Relaxed surfaces of MgCaPb2Te2O12 (P-3)

Miller indices refer to the conventional cell with roughly a = 5.4 Å, c = 9.3 Å. A slab's termination, or an adsorbate's site, needn't be the most stable one. Unless it was free, the lattice is the bulk crystal's, which may come from another functional.

A (0001) slab (4 Ca, 4 Mg, 48 O, 8 Pb and 8 Te atoms), relaxed in r2SCAN+rVV10:
72
Lattice="5.3643 0 0 0 9.2913 0 0 0 33.5725" pbc="T T F"
O 1.929 0.117 8.516
O 4.299 1.581 8.508
O 1.841 2.86 8.539
O 4.552 7.577 8.526
O 4.575 4.844 8.581
O 1.55 6.224 8.566
Mg 0.017 0.007 9.114
Pb 0.011 3.175 9.536
Pb 2.683 7.656 9.543
Te 2.694 1.551 9.592
Te 5.359 6.191 9.649
O 3.62 0.11 10.569
O 1.014 1.413 10.613
O 0.757 7.748 10.628
O 3.531 2.843 10.75
O 0.734 4.833 10.821
O 3.793 6.301 10.797
Ca 2.709 4.631 12.081
Ca 5.35 0.012 12.259
O 4.442 1.791 13.501
O 1.579 2.95 13.474
O 4.669 4.535 13.493
O 1.78 6.441 13.469
O 4.278 7.617 13.5
O 2.027 9.191 13.48
Te 5.363 3.1 14.549
Te 2.684 7.74 14.552
Pb 2.677 1.556 14.738
Pb 0.006 6.188 14.701
O 0.725 1.668 15.666
O 3.766 3.18 15.673
O 0.879 4.444 15.657
O 3.419 6.315 15.66
O 1.076 7.822 15.655
O 3.547 9.091 15.67
Mg 2.689 4.654 16.78
Mg 5.357 9.283 16.792
O 1.803 0.201 17.916
O 4.281 1.465 17.899
O 1.957 2.978 17.906
O 4.5 4.846 17.903
O 1.606 6.115 17.918
O 4.628 7.622 17.913
Pb 0.005 3.09 18.834
Pb 2.676 7.749 18.871
Te 2.684 1.546 19.023
Te 5.362 6.197 19.021
O 3.378 0.111 20.079
O 1.103 1.696 20.098
O 3.604 2.855 20.071
O 0.656 4.746 20.092
O 3.768 6.32 20.073
O 0.902 7.496 20.103
Ca 2.696 4.634 21.313
Ca 5.337 0.015 21.492
O 4.515 1.803 22.822
O 4.253 7.636 22.776
O 1.948 9.104 22.752
O 1.925 6.189 22.945
O 1.669 3.233 22.959
O 4.427 4.536 23.004
Te 2.688 7.746 23.924
Pb 2.671 1.471 24.037
Te 5.352 3.094 23.98
Pb 5.364 6.28 24.03
Mg 2.665 4.638 24.458
O 0.841 1.786 25.034
O 3.495 6.36 25.047
O 1.132 7.712 25.007
O 3.471 9.093 24.992
O 3.748 3.065 25.065
O 0.753 4.528 25.056

A (0001) slab (6 Ca, 6 Mg, 72 O, 12 Pb and 12 Te atoms), relaxed in r2SCAN+rVV10 with the first 38 atoms held:
108
Lattice="5.3643 0 0 0 9.2913 0 0 0 42.8487" pbc="T T F"
Mg 0 0 16.786
Mg 2.682 4.646 16.786
O 1.815 0.198 17.908
O 4.285 1.473 17.908
O 1.946 2.974 17.908
O 4.497 4.844 17.908
O 1.603 6.118 17.908
O 4.628 7.62 17.908
Pb 0 3.097 18.859
Pb 2.682 7.743 18.859
Te 2.682 1.549 19.019
Te 0 6.194 19.019
O 3.374 0.11 20.081
O 1.09 1.669 20.081
O 3.582 2.867 20.081
O 0.692 4.755 20.081
O 3.772 6.314 20.081
O 0.9 7.513 20.081
Ca 0 0 21.424
Ca 2.682 4.646 21.424
O 4.464 1.778 22.768
O 1.592 2.977 22.768
O 4.672 4.536 22.768
O 1.782 6.424 22.768
O 4.274 7.622 22.768
O 1.99 9.182 22.768
Te 0 3.097 23.829
Te 2.682 7.743 23.829
Pb 2.682 1.549 23.99
Pb 0 6.194 23.99
O 0.736 1.671 24.941
O 3.762 3.173 24.941
O 0.867 4.447 24.941
O 3.418 6.317 24.941
O 1.079 7.818 24.941
O 3.549 9.093 24.941
Mg 0 0 26.062
Mg 2.682 4.646 26.062
O 1.929 0.117 8.517
O 4.299 1.581 8.508
O 1.841 2.86 8.539
O 4.552 7.576 8.527
O 4.576 4.843 8.582
O 1.551 6.224 8.567
Mg 0.017 0.007 9.115
Pb 0.011 3.174 9.537
Pb 2.683 7.656 9.543
Te 2.694 1.551 9.592
Te 5.359 6.19 9.65
O 3.62 0.11 10.569
O 1.014 1.412 10.613
O 0.757 7.747 10.629
O 3.53 2.843 10.751
O 0.734 4.833 10.823
O 3.793 6.301 10.798
Ca 2.709 4.631 12.082
Ca 5.351 0.012 12.259
O 4.443 1.791 13.5
O 1.577 2.95 13.475
O 4.668 4.536 13.495
O 1.778 6.442 13.469
O 4.279 7.617 13.498
O 2.028 9.19 13.479
Te 5.361 3.101 14.55
Te 2.686 7.74 14.55
Pb 2.677 1.555 14.736
Pb 0.006 6.189 14.702
O 0.725 1.667 15.664
O 3.764 3.178 15.674
O 0.878 4.444 15.658
O 3.418 6.314 15.66
O 1.077 7.825 15.652
O 3.55 9.092 15.667
O 1.804 0.201 27.191
O 4.283 1.467 27.175
O 1.957 2.979 27.185
O 4.497 4.845 27.182
O 1.605 6.112 27.197
O 4.628 7.623 27.189
Pb 0.005 3.091 28.113
Pb 2.676 7.748 28.146
Te 2.685 1.545 28.299
Te 5.361 6.197 28.298
O 3.603 2.855 29.348
O 3.379 0.11 29.354
O 1.105 1.696 29.374
O 0.654 4.747 29.37
O 3.768 6.32 29.351
O 0.904 7.495 29.38
Ca 2.696 4.634 30.59
Ca 5.338 0.015 30.766
O 1.948 9.104 32.026
O 4.516 1.803 32.098
O 4.253 7.636 32.051
O 1.668 3.233 32.235
O 1.925 6.19 32.22
O 4.427 4.535 32.28
Te 2.687 7.747 33.198
Pb 2.671 1.472 33.312
Te 5.352 3.094 33.257
Pb 5.363 6.28 33.306
Mg 2.665 4.639 33.734
O 0.841 1.786 34.31
O 3.747 3.065 34.34
O 0.753 4.529 34.332
O 3.494 6.361 34.322
O 1.132 7.713 34.281
O 3.47 9.094 34.267
